Relaxed structures: In0.3125Al0.6875As0.5Sb0.5/InP on InP(001)

Each layer is strained to the substrate's lattice, and an alloy is one quasirandom cell.

A superlattice of the two layers (Al15As12In33P24Sb12), relaxed in r2SCAN:
96
Lattice="8.3226 0 0 0 8.3226 0 0 0 36.1717" pbc="T T T"
Al 4.149 0.013 0.633
Al 4.217 4.147 0.768
Al 8.259 4.166 0.777
In 0.045 8.292 0.75
As 6.229 4.126 2.168
Sb 6.124 0.012 2.293
Sb 2.088 4.221 2.339
Sb 2.238 8.244 2.404
In 6.206 2.196 3.947
In 6.134 6.1 3.868
Al 2.234 6.214 4.036
In 2.104 2.087 4.091
As 8.267 2.034 5.549
Sb 0.047 6.307 5.481
As 4.207 2.12 5.64
As 4.137 6.193 5.579
Al 4.248 8.316 6.904
Al 8.195 0.107 7.021
Al 4.171 4.162 7.005
In 0.004 4.094 7.134
As 6.181 0.033 8.444
Sb 2.101 0.033 8.46
As 2.24 4.126 8.51
As 6.095 4.148 8.519
Al 6.185 6.26 9.792
Al 6.111 2.085 9.896
Al 2.13 6.125 9.895
Al 2.229 2.192 9.999
Sb 8.284 6.102 11.35
Sb 8.307 2.192 11.377
As 4.197 2.123 11.467
Sb 4.194 6.244 11.501
Al 4.155 0.146 12.91
Al 4.264 4.057 13.007
In 0.073 8.293 12.991
Al 8.199 4.159 13.113
As 6.197 4.096 14.511
Sb 2.106 4.2 14.546
Sb 6.157 0.051 14.555
Sb 2.236 8.287 14.677
In 6.102 6.139 16.138
Al 2.238 6.2 16.245
In 6.239 2.167 16.303
In 2.071 2.124 16.379
Sb 0.063 6.23 17.699
As 4.095 6.2 17.808
As 4.178 2.119 17.9
As 8.293 2.112 17.904
In 4.16 8.305 19.392
In 8.307 0.032 19.461
In 0.006 4.15 19.505
In 4.146 4.179 19.472
P 2.091 0.004 20.9
P 6.229 4.175 20.937
P 6.217 8.312 20.908
P 2.086 4.16 20.96
In 2.093 2.067 22.402
In 6.223 2.077 22.383
In 6.237 6.25 22.406
In 2.078 6.258 22.396
P 8.314 2.077 23.845
P 4.163 2.079 23.876
P 4.155 6.247 23.869
P 8.321 6.247 23.863
In 8.319 0.005 25.325
In 4.159 4.164 25.337
In 8.32 4.157 25.322
In 4.16 8.322 25.339
P 2.074 0.001 26.793
P 6.245 0 26.794
P 2.074 4.16 26.8
P 6.244 4.161 26.803
In 2.075 2.075 28.264
In 6.246 2.073 28.266
In 2.076 6.246 28.263
In 6.245 6.248 28.265
P 0 2.069 29.74
P 4.16 2.059 29.724
P -0.001 6.251 29.736
P 4.161 6.257 29.727
In 4.154 0 31.226
In 4.169 4.155 31.156
In 8.318 4.162 31.186
In 0.006 8.319 31.224
P 2.097 4.161 32.616
P 6.229 4.153 32.636
P 6.243 0 32.694
P 2.078 8.316 32.715
In 2.082 2.124 34.124
In 6.245 2.1 34.139
In 2.1 6.19 34.138
In 6.225 6.214 34.122
P 4.154 2.11 35.628
P 0.011 2.186 35.61
P 8.316 6.11 35.575
P 4.17 6.212 35.648
